Relaxed structures from a DFT study of an adlayer of acac on Co/Si-terminated CoSi(100)

They can include metastable forms and reference structures, such as a clean host or a free molecule. Learned potentials proposed many of the starting structures, and made any amorphous part.

A slab (C10Co48H14O4Si48), relaxed in rev-vdW-DF2 with the first 48 atoms held:
124
Lattice="12.4992 0 0 -3.1248 9.3744 0 0 0 27.5" pbc="T T F"
Co 0 2.219 6
Co 6.25 2.219 6
Co 3.125 5.344 6
Co 9.374 5.344 6
Co 0 8.469 6
Co 6.25 8.469 6
Si 0.983 0 6.055
Si 7.232 0 6.055
Si 4.107 3.125 6.055
Si 10.357 3.125 6.055
Si 0.983 6.25 6.055
Si 7.232 6.25 6.055
Si 4.687 0.58 6.874
Si 10.937 0.58 6.874
Co 2.468 1.562 6.929
Co 8.718 1.562 6.929
Si 1.562 3.704 6.874
Si 7.812 3.704 6.874
Co -0.657 4.687 6.929
Co 5.593 4.687 6.929
Si -1.562 6.829 6.874
Si 4.687 6.829 6.874
Co 2.468 7.812 6.929
Co 8.718 7.812 6.929
Co 4.687 2.468 8.21
Co 10.937 2.468 8.21
Co 1.562 5.593 8.21
Co 7.812 5.593 8.21
Co -1.562 8.718 8.21
Co 4.687 8.718 8.21
Si 0.58 1.562 8.264
Si 6.829 1.562 8.264
Si 3.704 4.687 8.264
Si 9.954 4.687 8.264
Si 0.58 7.812 8.264
Si 6.829 7.812 8.264
Co 5.344 0 9.138
Co 11.594 0 9.138
Si 3.125 0.983 9.084
Si 9.374 0.983 9.084
Co 2.219 3.125 9.138
Co 8.469 3.125 9.138
Si 0 4.107 9.084
Si 6.25 4.107 9.084
Co -0.906 6.25 9.138
Co 5.344 6.25 9.138
Si 3.125 7.232 9.084
Si 9.374 7.232 9.084
Co 0.02 2.21 10.416
Co 6.231 2.209 10.431
Co 3.135 5.347 10.427
Co 9.39 5.36 10.415
Co 0.026 8.481 10.416
Co 6.264 8.465 10.423
Si 7.232 -0.001 10.482
Si 4.098 3.103 10.536
Si 10.358 3.12 10.475
Si 7.232 6.247 10.505
Si 0.988 6.266 10.491
Si -2.144 9.368 10.498
Si 10.952 0.555 11.311
Co 2.483 1.531 11.333
Co 8.735 1.527 11.282
Si 1.564 3.696 11.292
Si 7.812 3.699 11.269
Co -0.643 4.648 11.285
Si -1.54 6.8 11.287
Si 4.691 6.822 11.294
Co 2.474 7.832 11.341
Si 4.691 0.585 11.351
Co 5.604 4.625 11.362
Co 8.735 7.789 11.389
Co 10.969 2.458 12.56
Co 1.613 5.632 12.595
Co 7.867 5.586 12.589
Co -1.536 8.668 12.583
Co 4.749 8.763 12.598
Si 6.877 1.552 12.764
Co 4.672 2.422 12.805
Si 3.711 4.704 12.781
Si 6.852 7.804 12.792
Si 0.579 1.512 12.857
Si 10.002 4.69 12.878
Si 0.638 7.814 12.871
Co 8.511 3.069 13.297
Co 2.175 3.086 13.384
Si 0.089 4.046 13.418
Co -0.838 6.172 13.361
Co 5.331 6.224 13.359
Si 3.024 0.844 13.531
Si 3.234 7.23 13.483
Co 8.416 9.302 13.52
Si 9.432 0.953 13.552
Si 6.423 4.065 13.56
Si 9.555 7.104 13.613
Co 2.257 9.335 13.556
C 4.911 2.63 14.911
O 5.978 3.563 15.128
O 3.076 0.51 15.218
C 5.351 1.238 15.262
H 2.698 2.858 15.31
H 6.521 6.657 15.346
O 9.086 7.184 15.26
C 8.081 8.162 15.256
C 4.423 0.186 15.445
O 9.46 1.174 15.36
C 11.621 0.139 15.604
H 3.75 4.291 15.64
H 6.347 1.159 15.712
C 3.702 3.195 15.673
C 10.709 1.19 15.821
H 11.044 3.281 15.843
C 6.817 7.589 15.866
H 5.977 8.291 15.877
H 0.144 0.274 15.971
H 0.963 7.533 16.101
C 1.474 8.447 16.438
C 11.089 2.429 16.548
H 2.538 8.227 16.602
H 3.729 2.873 16.731
H 7.069 7.298 16.901
H -0.409 2.366 16.989
H 10.341 2.639 17.33
H 1.02 8.752 17.397

A slab (C15Co48H21O6Si48), relaxed in rev-vdW-DF2 with the first 48 atoms held:
138
Lattice="12.4992 0 0 -3.1248 9.3744 0 0 0 27.5" pbc="T T F"
Co 0 2.219 6
Co 6.25 2.219 6
Co 3.125 5.344 6
Co 9.374 5.344 6
Co 0 8.469 6
Co 6.25 8.469 6
Si 0.983 0 6.055
Si 7.232 0 6.055
Si 4.107 3.125 6.055
Si 10.357 3.125 6.055
Si 0.983 6.25 6.055
Si 7.232 6.25 6.055
Si 4.687 0.58 6.874
Si 10.937 0.58 6.874
Co 2.468 1.562 6.929
Co 8.718 1.562 6.929
Si 1.562 3.704 6.874
Si 7.812 3.704 6.874
Co -0.657 4.687 6.929
Co 5.593 4.687 6.929
Si -1.562 6.829 6.874
Si 4.687 6.829 6.874
Co 2.468 7.812 6.929
Co 8.718 7.812 6.929
Co 4.687 2.468 8.21
Co 10.937 2.468 8.21
Co 1.562 5.593 8.21
Co 7.812 5.593 8.21
Co -1.562 8.718 8.21
Co 4.687 8.718 8.21
Si 0.58 1.562 8.264
Si 6.829 1.562 8.264
Si 3.704 4.687 8.264
Si 9.954 4.687 8.264
Si 0.58 7.812 8.264
Si 6.829 7.812 8.264
Co 5.344 0 9.138
Co 11.594 0 9.138
Si 3.125 0.983 9.084
Si 9.374 0.983 9.084
Co 2.219 3.125 9.138
Co 8.469 3.125 9.138
Si 0 4.107 9.084
Si 6.25 4.107 9.084
Co -0.906 6.25 9.138
Co 5.344 6.25 9.138
Si 3.125 7.232 9.084
Si 9.374 7.232 9.084
Co 0.008 2.216 10.427
Co 6.27 2.223 10.416
Co 9.413 5.347 10.418
Co 3.142 5.357 10.422
Co 0.014 8.476 10.43
Co 6.261 8.467 10.409
Si 0.986 0.008 10.494
Si 7.223 0.001 10.481
Si 4.109 3.129 10.475
Si 10.366 3.103 10.519
Si 0.987 6.247 10.488
Si 7.246 6.244 10.46
Si 4.709 0.565 11.323
Si 10.952 0.558 11.333
Co 2.465 1.548 11.344
Co 8.737 1.52 11.31
Si 1.567 3.663 11.327
Si 7.836 3.683 11.284
Co 5.614 4.681 11.309
Si -1.51 6.813 11.315
Si 4.694 6.799 11.31
Co 8.727 7.812 11.305
Co -0.647 4.646 11.366
Co 2.454 7.792 11.392
Co 4.675 8.692 12.55
Co 4.731 2.496 12.563
Co 1.594 5.562 12.56
Co 7.88 5.602 12.55
Co -1.537 8.746 12.62
Co 10.964 2.391 12.654
Si 6.802 7.814 12.687
Si 6.845 1.532 12.833
Si 3.737 4.692 12.797
Si 0.587 7.778 12.844
Si 0.574 1.499 12.933
Si 10.001 4.611 12.852
Co 8.451 3.066 13.377
Si 6.357 4.035 13.421
Si 9.465 7.13 13.362
Si 3.239 0.93 13.459
Co 2.286 3.003 13.481
Co -0.928 6.163 13.492
Co 5.407 6.164 13.481
Co 2.207 9.337 13.543
Si 9.353 0.892 13.594
Si 0.126 4.029 13.585
Si 3.226 7.102 13.605
Co 8.408 9.179 13.653
O 6.036 6.901 15.25
O 9.301 0.453 15.271
O 2.523 3.61 15.288
O 2.728 7.157 15.254
C 2.089 8.403 15.419
C 6.059 0.173 15.505
C 10.665 0.182 15.455
O -1.186 5.958 15.472
C 8.033 8.197 15.542
H 4.005 9.333 15.487
C 0.228 4.066 15.58
H 8.319 5.204 15.736
C 7.199 7.012 15.715
H 0.077 7.658 15.68
H 7.475 2.585 15.904
H -0.018 3.036 15.889
C 1.665 4.171 15.993
H 8.987 8.124 16.077
C 5.709 1.409 16.238
H 10.92 2.171 16.15
C -0.744 5.016 16.17
C 0.801 8.304 16.184
H 0.368 9.298 16.337
C 11.253 1.165 16.431
O 4.567 1.821 16.448
H -0.149 1.103 16.478
C 7.79 5.852 16.466
C 6.906 2.177 16.763
H 6.984 5.256 16.911
H 3.186 5.021 17.212
H 8.511 6.168 17.231
H 1.025 7.868 17.177
H 7.601 1.514 17.3
C 2.108 4.831 17.259
H 10.845 0.951 17.437
H 6.565 2.997 17.406
H 1.567 5.773 17.422
H 10.34 4.142 17.495
C -1.293 4.826 17.554
H -1.644 5.782 17.963
H 1.898 4.16 18.11
H -0.561 4.366 18.23

A slab (C15Co48H21O6Si48), relaxed in rev-vdW-DF2 with the first 48 atoms held:
138
Lattice="12.4992 0 0 -3.1248 9.3744 0 0 0 27.5" pbc="T T F"
Co 0 2.219 6
Co 6.25 2.219 6
Co 3.125 5.344 6
Co 9.374 5.344 6
Co 0 8.469 6
Co 6.25 8.469 6
Si 0.983 0 6.055
Si 7.232 0 6.055
Si 4.107 3.125 6.055
Si 10.357 3.125 6.055
Si 0.983 6.25 6.055
Si 7.232 6.25 6.055
Si 4.687 0.58 6.874
Si 10.937 0.58 6.874
Co 2.468 1.562 6.929
Co 8.718 1.562 6.929
Si 1.562 3.704 6.874
Si 7.812 3.704 6.874
Co -0.657 4.687 6.929
Co 5.593 4.687 6.929
Si -1.562 6.829 6.874
Si 4.687 6.829 6.874
Co 2.468 7.812 6.929
Co 8.718 7.812 6.929
Co 4.687 2.468 8.21
Co 10.937 2.468 8.21
Co 1.562 5.593 8.21
Co 7.812 5.593 8.21
Co -1.562 8.718 8.21
Co 4.687 8.718 8.21
Si 0.58 1.562 8.264
Si 6.829 1.562 8.264
Si 3.704 4.687 8.264
Si 9.954 4.687 8.264
Si 0.58 7.812 8.264
Si 6.829 7.812 8.264
Co 5.344 0 9.138
Co 11.594 0 9.138
Si 3.125 0.983 9.084
Si 9.374 0.983 9.084
Co 2.219 3.125 9.138
Co 8.469 3.125 9.138
Si 0 4.107 9.084
Si 6.25 4.107 9.084
Co -0.906 6.25 9.138
Co 5.344 6.25 9.138
Si 3.125 7.232 9.084
Si 9.374 7.232 9.084
Co 0.013 2.217 10.426
Co 6.275 2.216 10.419
Co 3.15 5.344 10.407
Co 9.389 5.359 10.427
Co 0.01 8.471 10.423
Co 6.268 8.464 10.435
Si 4.118 3.119 10.465
Si 10.357 3.111 10.493
Si 0.982 6.257 10.454
Si 7.24 6.27 10.497
Si -2.149 9.362 10.503
Si 4.118 9.355 10.51
Si 10.951 0.542 11.346
Si 4.701 0.57 11.287
Co 8.737 1.508 11.345
Co 2.477 1.551 11.323
Si 1.577 3.673 11.306
Si 7.838 3.706 11.271
Co -0.661 4.678 11.329
Co 5.611 4.689 11.302
Si -1.553 6.809 11.336
Si 4.71 6.81 11.334
Co 2.489 7.778 11.296
Co 8.724 7.79 11.386
Co 1.591 5.596 12.512
Co 4.731 2.49 12.564
Co 10.961 2.465 12.594
Co 7.856 5.633 12.609
Co -1.539 8.696 12.617
Co 4.715 8.662 12.639
Si 3.692 4.678 12.696
Si 0.611 1.532 12.804
Si 6.866 1.505 12.849
Si 9.983 4.695 12.846
Si 0.592 7.788 12.776
Si 6.824 7.76 12.915
Co 8.46 3.101 13.328
Si 3.208 0.912 13.447
Si 0.091 4.006 13.432
Si 6.366 4.008 13.37
Co 2.188 9.326 13.37
Co 2.244 3.062 13.516
Co -0.848 6.129 13.51
Co 8.506 9.29 13.506
Si 9.485 0.921 13.592
Co 5.28 6.07 13.626
Si 3.089 7.155 13.558
Si 9.491 7.135 13.677
O 3.02 6.798 15.238
O 2.958 3.86 15.304
O -0.351 6.431 15.319
O 9.033 6.758 15.347
O 12.062 0.226 15.396
O 9.301 1.066 15.356
C 4.397 6.585 15.409
H 8.429 3.625 15.47
C 4.903 5.247 15.595
H 5.246 2.217 15.709
C 4.12 4.027 15.762
H 4.647 8.673 15.807
H 6.128 7.723 16.044
C 9.801 2.088 16.052
H 5.868 5.215 16.114
C -0.363 1.187 16.211
C 5.04 7.715 16.166
H 1.554 2.071 16.412
C 8.817 3.154 16.408
C 11.111 2.159 16.453
C 4.784 2.876 16.474
C -0.561 6.75 16.517
C 9.392 6.935 16.598
H 7.944 2.712 16.913
H 1.468 0.382 16.986
C 0.932 1.34 16.965
H 4.028 2.275 16.997
H 9.261 3.947 17.024
H 1.207 7.828 17.043
H 11.385 3.002 17.09
C -1.831 6.952 17.13
H 5.565 3.199 17.174
H 1.366 6.086 17.179
H 4.798 7.618 17.242
H 7.728 8.056 17.331
H 7.491 6.301 17.355
C 0.674 6.919 17.368
C 8.23 7.097 17.534
H 0.783 1.727 17.983
H -1.793 7.135 18.204
H 0.441 6.998 18.437
H 8.541 7.071 18.585

A slab (C15Co48H21O6Si48), relaxed in rev-vdW-DF2 with the first 48 atoms held:
138
Lattice="12.4992 0 0 -3.1248 9.3744 0 0 0 27.5" pbc="T T F"
Co 0 2.219 6
Co 6.25 2.219 6
Co 3.125 5.344 6
Co 9.374 5.344 6
Co 0 8.469 6
Co 6.25 8.469 6
Si 0.983 0 6.055
Si 7.232 0 6.055
Si 4.107 3.125 6.055
Si 10.357 3.125 6.055
Si 0.983 6.25 6.055
Si 7.232 6.25 6.055
Si 4.687 0.58 6.874
Si 10.937 0.58 6.874
Co 2.468 1.562 6.929
Co 8.718 1.562 6.929
Si 1.562 3.704 6.874
Si 7.812 3.704 6.874
Co -0.657 4.687 6.929
Co 5.593 4.687 6.929
Si -1.562 6.829 6.874
Si 4.687 6.829 6.874
Co 2.468 7.812 6.929
Co 8.718 7.812 6.929
Co 4.687 2.468 8.21
Co 10.937 2.468 8.21
Co 1.562 5.593 8.21
Co 7.812 5.593 8.21
Co -1.562 8.718 8.21
Co 4.687 8.718 8.21
Si 0.58 1.562 8.264
Si 6.829 1.562 8.264
Si 3.704 4.687 8.264
Si 9.954 4.687 8.264
Si 0.58 7.812 8.264
Si 6.829 7.812 8.264
Co 5.344 0 9.138
Co 11.594 0 9.138
Si 3.125 0.983 9.084
Si 9.374 0.983 9.084
Co 2.219 3.125 9.138
Co 8.469 3.125 9.138
Si 0 4.107 9.084
Si 6.25 4.107 9.084
Co -0.906 6.25 9.138
Co 5.344 6.25 9.138
Si 3.125 7.232 9.084
Si 9.374 7.232 9.084
Co 0.013 2.217 10.426
Co 6.275 2.216 10.419
Co 3.15 5.344 10.407
Co 9.389 5.359 10.427
Co 0.01 8.471 10.423
Co 6.268 8.464 10.435
Si 4.118 3.119 10.465
Si 10.357 3.111 10.493
Si 0.983 6.257 10.454
Si 7.24 6.27 10.497
Si -2.149 9.362 10.503
Si 4.118 9.355 10.51
Si 10.951 0.542 11.346
Si 4.701 0.57 11.287
Co 8.737 1.508 11.345
Co 2.477 1.551 11.323
Si 1.577 3.673 11.307
Si 7.838 3.706 11.27
Co -0.661 4.678 11.33
Co 5.611 4.689 11.301
Si -1.553 6.809 11.336
Si 4.71 6.81 11.334
Co 2.489 7.778 11.296
Co 8.724 7.79 11.386
Co 1.591 5.596 12.512
Co 4.731 2.49 12.564
Co 10.961 2.465 12.595
Co 7.856 5.633 12.609
Co -1.539 8.697 12.617
Co 4.715 8.662 12.639
Si 3.692 4.678 12.696
Si 0.611 1.532 12.804
Si 6.866 1.505 12.849
Si 9.983 4.695 12.846
Si 0.592 7.788 12.775
Si 6.824 7.76 12.914
Co 8.46 3.101 13.328
Si 3.208 0.912 13.447
Si 0.091 4.007 13.432
Si 6.366 4.008 13.369
Co 2.188 9.326 13.37
Co 2.244 3.062 13.516
Co -0.848 6.13 13.511
Co 8.506 9.29 13.506
Si 9.485 0.921 13.592
Co 5.28 6.069 13.626
Si 3.09 7.154 13.557
Si 9.491 7.136 13.677
O 3.02 6.798 15.237
O 2.959 3.86 15.303
O -0.351 6.44 15.318
O 9.033 6.758 15.346
O 12.062 0.227 15.396
O 9.3 1.065 15.356
C 4.397 6.585 15.409
H 8.427 3.624 15.47
C 4.904 5.247 15.595
H 5.247 2.217 15.707
C 4.121 4.027 15.761
H 4.646 8.673 15.806
H 6.128 7.724 16.043
C 9.8 2.088 16.052
H 5.868 5.215 16.114
C -0.363 1.188 16.211
C 5.04 7.715 16.166
H 1.551 2.08 16.413
C 8.816 3.154 16.408
C 11.11 2.159 16.452
C 4.785 2.875 16.472
C -0.562 6.771 16.513
C 9.392 6.94 16.597
H 7.943 2.712 16.913
H 1.472 0.388 16.978
C 0.933 1.344 16.962
H 4.029 2.273 16.995
H 9.259 3.948 17.023
H 1.201 7.868 17.019
H 11.384 3.003 17.09
C -1.832 6.969 17.127
H 5.566 3.198 17.174
H 1.372 6.13 17.182
H 4.798 7.619 17.242
H 7.724 8.055 17.331
H 7.493 6.3 17.355
C 0.674 6.961 17.359
C 8.229 7.098 17.534
H 0.784 1.725 17.983
H -1.793 7.159 18.2
H 0.442 7.054 18.428
H 8.541 7.073 18.585

A slab (C15Co48H21O6Si48), relaxed in rev-vdW-DF2 with the first 48 atoms held:
138
Lattice="12.4992 0 0 -3.1248 9.3744 0 0 0 27.5" pbc="T T F"
Co 0 2.219 6
Co 6.25 2.219 6
Co 3.125 5.344 6
Co 9.374 5.344 6
Co 0 8.469 6
Co 6.25 8.469 6
Si 0.983 0 6.055
Si 7.232 0 6.055
Si 4.107 3.125 6.055
Si 10.357 3.125 6.055
Si 0.983 6.25 6.055
Si 7.232 6.25 6.055
Si 4.687 0.58 6.874
Si 10.937 0.58 6.874
Co 2.468 1.562 6.929
Co 8.718 1.562 6.929
Si 1.562 3.704 6.874
Si 7.812 3.704 6.874
Co -0.657 4.687 6.929
Co 5.593 4.687 6.929
Si -1.562 6.829 6.874
Si 4.687 6.829 6.874
Co 2.468 7.812 6.929
Co 8.718 7.812 6.929
Co 4.687 2.468 8.21
Co 10.937 2.468 8.21
Co 1.562 5.593 8.21
Co 7.812 5.593 8.21
Co -1.562 8.718 8.21
Co 4.687 8.718 8.21
Si 0.58 1.562 8.264
Si 6.829 1.562 8.264
Si 3.704 4.687 8.264
Si 9.954 4.687 8.264
Si 0.58 7.812 8.264
Si 6.829 7.812 8.264
Co 5.344 0 9.138
Co 11.594 0 9.138
Si 3.125 0.983 9.084
Si 9.374 0.983 9.084
Co 2.219 3.125 9.138
Co 8.469 3.125 9.138
Si 0 4.107 9.084
Si 6.25 4.107 9.084
Co -0.906 6.25 9.138
Co 5.344 6.25 9.138
Si 3.125 7.232 9.084
Si 9.374 7.232 9.084
Si 7.237 0.012 10.448
Co 0.007 2.213 10.432
Co 6.265 2.22 10.413
Co 3.128 5.345 10.417
Co 9.414 5.338 10.427
Co 0.005 8.478 10.434
Co 6.276 8.47 10.407
Si 0.989 0.006 10.514
Si 4.099 3.117 10.479
Si 10.369 3.104 10.52
Si 0.976 6.244 10.491
Si 7.256 6.239 10.454
Si 4.678 0.55 11.336
Si 10.962 0.553 11.336
Co 8.746 1.541 11.322
Si 1.562 3.665 11.323
Si 7.849 3.674 11.313
Co 5.595 4.697 11.279
Si -1.512 6.814 11.328
Si 4.688 6.807 11.29
Co 2.454 7.811 11.332
Co 8.743 7.806 11.313
Co 2.466 1.537 11.372
Co -0.66 4.645 11.384
Co 4.708 8.708 12.507
Co 4.704 2.457 12.573
Co 1.584 5.583 12.581
Co 7.853 5.582 12.557
Si 6.823 1.506 12.7
Co 10.946 2.376 12.671
Si 6.815 7.79 12.671
Co -1.511 8.75 12.654
Si 3.731 4.667 12.778
Si 9.948 4.554 12.89
Si 0.603 7.799 12.882
Si 0.576 1.486 12.955
Si 6.278 4.057 13.357
Si 3.207 7.133 13.431
Si 9.464 7.106 13.37
Co 2.258 3.03 13.456
Co 8.368 2.965 13.524
Co -0.941 6.164 13.497
Co 5.359 6.193 13.496
Co 2.341 9.254 13.544
Si 9.363 0.84 13.61
Si 0.099 4.023 13.565
Si 3.255 0.95 13.687
Co 8.407 9.156 13.653
O 9.289 0.345 15.272
O 2.445 3.567 15.306
O 6.059 6.78 15.286
C 6 0.607 15.416
O 3.536 0.741 15.388
O 7.354 2.601 15.404
C 10.658 0.11 15.45
O -1.16 5.993 15.501
C 8.057 8.126 15.504
C 1.589 9.341 15.451
C 0.14 4.016 15.559
H 3.748 9.34 15.604
C 6.295 2.002 15.752
H -0.144 2.982 15.816
C 7.208 6.963 15.759
H 0.6 7.457 15.834
H 4.756 3.46 15.96
C 1.559 4.099 16.006
H 9.008 8.068 16.046
H 8.027 5.023 16.051
H 10.853 2.077 16.234
C -0.81 4.986 16.158
H 2.33 7.511 16.314
C 1.394 8.085 16.256
H -0.179 1.04 16.506
C 11.22 1.07 16.467
C 5.334 2.778 16.61
C 7.753 5.898 16.672
H 4.615 2.137 17.133
H 8.628 6.231 17.239
H 5.909 3.394 17.317
C 1.962 4.734 17.302
H 3.034 4.973 17.286
H 1.091 8.374 17.282
H 10.164 4.129 17.366
H 6.958 5.565 17.356
H 10.823 0.8 17.463
C -1.423 4.738 17.506
H 1.377 5.641 17.505
H -1.717 5.685 17.978
H 1.774 4.028 18.13
H -0.753 4.174 18.168

A slab (C20Co48H28O8Si48), relaxed in rev-vdW-DF2 with the first 48 atoms held:
152
Lattice="12.4992 0 0 -3.1248 9.3744 0 0 0 27.5" pbc="T T F"
Co 0 2.219 6
Co 6.25 2.219 6
Co 3.125 5.344 6
Co 9.374 5.344 6
Co 0 8.469 6
Co 6.25 8.469 6
Si 0.983 0 6.055
Si 7.232 0 6.055
Si 4.107 3.125 6.055
Si 10.357 3.125 6.055
Si 0.983 6.25 6.055
Si 7.232 6.25 6.055
Si 4.687 0.58 6.874
Si 10.937 0.58 6.874
Co 2.468 1.562 6.929
Co 8.718 1.562 6.929
Si 1.562 3.704 6.874
Si 7.812 3.704 6.874
Co -0.657 4.687 6.929
Co 5.593 4.687 6.929
Si -1.562 6.829 6.874
Si 4.687 6.829 6.874
Co 2.468 7.812 6.929
Co 8.718 7.812 6.929
Co 4.687 2.468 8.21
Co 10.937 2.468 8.21
Co 1.562 5.593 8.21
Co 7.812 5.593 8.21
Co -1.562 8.718 8.21
Co 4.687 8.718 8.21
Si 0.58 1.562 8.264
Si 6.829 1.562 8.264
Si 3.704 4.687 8.264
Si 9.954 4.687 8.264
Si 0.58 7.812 8.264
Si 6.829 7.812 8.264
Co 5.344 0 9.138
Co 11.594 0 9.138
Si 3.125 0.983 9.084
Si 9.374 0.983 9.084
Co 2.219 3.125 9.138
Co 8.469 3.125 9.138
Si 0 4.107 9.084
Si 6.25 4.107 9.084
Co -0.906 6.25 9.138
Co 5.344 6.25 9.138
Si 3.125 7.232 9.084
Si 9.374 7.232 9.084
Co 0.019 2.218 10.427
Co 6.265 2.21 10.411
Co 3.139 5.355 10.405
Co 9.387 5.352 10.43
Co 0.012 8.48 10.426
Co 6.279 8.46 10.43
Si 4.11 3.106 10.468
Si 10.36 3.116 10.486
Si 0.982 6.275 10.463
Si 7.243 6.257 10.504
Si 4.12 9.344 10.483
Si -2.141 9.364 10.508
Si 10.977 0.541 11.327
Si 4.691 0.555 11.321
Co 8.744 1.498 11.332
Si 1.577 3.687 11.296
Si 7.843 3.7 11.28
Co -0.666 4.688 11.323
Co 5.613 4.667 11.303
Si -1.563 6.812 11.335
Si 4.711 6.795 11.321
Co 2.479 7.814 11.337
Co 2.472 1.544 11.368
Co 8.727 7.787 11.384
Co 1.589 5.628 12.53
Co 4.695 2.454 12.569
Co 10.962 2.463 12.585
Co 7.848 5.616 12.631
Co 4.719 8.637 12.598
Co -1.532 8.69 12.616
Si 6.814 1.496 12.697
Si 3.686 4.696 12.66
Si 0.614 1.53 12.825
Si 0.603 7.822 12.814
Si 9.966 4.667 12.878
Si 6.834 7.73 12.89
Co 8.434 3.056 13.343
Si 0.096 4.023 13.391
Si 6.343 3.958 13.386
Si 9.468 0.874 13.481
Co 2.27 3.125 13.475
Co -0.862 6.129 13.5
Co 2.236 9.316 13.517
Co 8.476 9.309 13.529
Si 3.216 0.895 13.627
Co 5.29 6.016 13.582
Si 3.107 7.16 13.62
Si 9.493 7.146 13.69
O 8.705 1.423 15.007
O 2.7 0.632 15.298
O 2.982 3.641 15.275
O -0.371 6.477 15.327
O 3.195 6.791 15.315
O 5.798 0.341 15.408
C 4.966 5.102 15.438
C 4.57 6.503 15.36
O 9.107 6.855 15.432
O 11.357 0.395 15.459
H 5.075 8.537 15.744
H 1.004 1.815 15.913
C 3.971 4.091 15.884
H 6.458 7.433 15.889
H -0.062 3.238 15.969
H 5.9 4.976 15.999
C 5.385 7.543 16.086
C 11.388 1.418 16.199
C 8.99 1.997 16.173
H 7.974 3.854 16.191
C 0.125 2.241 16.402
H 6.911 2.446 16.373
C -0.616 5.899 16.424
C -0.218 9.354 16.418
C 9.376 6.189 16.524
H -2.286 8.781 16.484
C 5.43 0.071 16.582
C 7.878 2.869 16.675
H 1.28 4.956 16.693
C 10.202 1.946 16.807
C 10.584 5.633 16.93
C 0.996 9.1 17.01
H 7.316 5.816 17.066
H 5.215 7.471 17.178
C -1.463 8.988 17.178
H 7.451 0.351 17.35
C 4.147 3.635 17.317
C 0.591 5.588 17.274
H 0.312 2.404 17.477
H 3.546 2.735 17.505
C 8.242 6.193 17.516
H 1.135 6.526 17.462
H 5.203 3.439 17.551
C 6.442 0.144 17.711
H 10.324 2.603 17.671
H 1.358 0.449 17.827
H 7.924 3.003 17.765
H 8.043 7.237 17.81
H -1.283 8.119 17.823
H 10.554 5.139 17.902
H 3.812 4.445 17.989
H 0.931 8.702 18.025
H 0.334 5.099 18.223
H 3.323 8.557 18.248
H 6.143 0.917 18.438
H 8.477 5.608 18.414
